Relaxed structures: P4/mmm TiAl(101) on Pnma SrCaSn(001)

3 cells of TiAl(101) on 1 of SrCaSn(001), with [10-1] along [010]; the film is strained by +4.2% and +0.0% in the plane and −0.5% along its normal. The learned potential PET-MAD placed the film on the substrate, for up to three pairs of terminations. DFT then relaxed up to 6 Å on each side of the interface, with the rest of the substrate held and the rest of the film rigid, and the same atoms of each slab alone.

The interface (15 Al, 10 Ca, 10 Sn, 10 Sr and 15 Ti atoms), relaxed in r2SCAN+rVV10:
60
Lattice="5.1412 0 0 0 8.4172 0 0 0 48" pbc="T T F"
Sr 3.856 3.979 7.112
Sn 1.286 2.07 7.842
Ca 1.28 7.352 7.943
Ca 3.856 1.185 9.408
Sn 3.852 6.388 9.677
Sr 1.285 4.063 10.495
Sr 1.287 8.272 11.748
Sn 3.856 2.221 12.475
Ca 3.856 5.463 12.848
Ca 1.285 2.954 14.208
Sn 1.285 6.196 14.581
Sr 3.856 0.182 15.28
Sr 3.856 4.39 16.58
Sn 1.285 1.988 17.279
Ca 1.285 7.162 17.652
Ca 3.856 1.255 19.012
Sn 3.856 6.43 19.385
Sr 1.285 4.027 20.083
Sr 1.285 8.235 21.384
Sn 3.856 2.221 22.082
Ca 3.856 5.463 22.455
Ca 1.285 2.954 23.815
Sn 1.285 6.196 24.188
Sr 3.861 0.181 24.873
Sr 3.854 4.389 26.057
Sn 1.312 1.859 26.714
Ca 1.287 7.303 27.503
Ca 3.885 1.247 28.831
Sr 1.315 4.075 29.028
Sn 3.861 6.266 29.132
Al 2.096 0.551 31.603
Al 2.084 6.132 31.613
Ti 4.714 7.538 31.603
Ti 4.676 4.747 31.73
Al 2.103 3.279 31.835
Ti 4.679 1.938 31.889
Ti 3.023 7.51 33.949
Al 0.468 0.481 34.002
Ti 2.998 1.898 34.044
Al 0.453 3.349 34.044
Ti 3.027 4.736 34.018
Al 0.473 6.135 33.985
Al 3.991 0.514 36.307
Ti 1.42 1.917 36.307
Al 3.991 3.32 36.307
Ti 1.42 4.723 36.307
Al 3.991 6.126 36.307
Ti 1.42 7.528 36.307
Al 2.369 0.515 38.605
Ti 4.937 1.915 38.581
Al 2.369 3.321 38.605
Ti 4.937 4.721 38.581
Al 2.369 6.127 38.605
Ti 4.937 7.527 38.581
Ti 3.311 1.916 40.833
Ti 3.311 4.722 40.833
Ti 3.311 7.528 40.833
Al 0.768 0.511 40.944
Al 0.768 3.317 40.944
Al 0.768 6.122 40.944

The strained slab of P4/mmm TiAl(101) alone (15 Al and 15 Ti atoms), relaxed in r2SCAN+rVV10:
30
Lattice="5.1412 0 0 0 8.4172 0 0 0 22.4" pbc="T T F"
Al 2.083 0.537 6.559
Al 2.083 3.342 6.559
Al 2.083 6.148 6.558
Ti 4.689 1.939 6.675
Ti 4.689 4.747 6.675
Ti 4.689 7.55 6.675
Al 0.506 0.537 8.899
Ti 3.074 1.941 8.907
Al 0.506 3.343 8.899
Ti 3.074 4.746 8.907
Al 0.506 6.149 8.899
Ti 3.074 7.552 8.907
Al 4.029 0.538 11.198
Ti 1.459 1.941 11.198
Al 4.029 3.344 11.198
Ti 1.459 4.747 11.198
Al 4.029 6.15 11.198
Ti 1.459 7.553 11.198
Al 2.408 0.539 13.496
Ti 4.976 1.94 13.472
Al 2.408 3.345 13.496
Ti 4.976 4.745 13.472
Al 2.408 6.151 13.496
Ti 4.976 7.551 13.472
Ti 3.349 1.94 15.724
Ti 3.349 4.746 15.724
Ti 3.349 7.552 15.724
Al 0.806 0.535 15.835
Al 0.806 3.341 15.835
Al 0.806 6.147 15.835
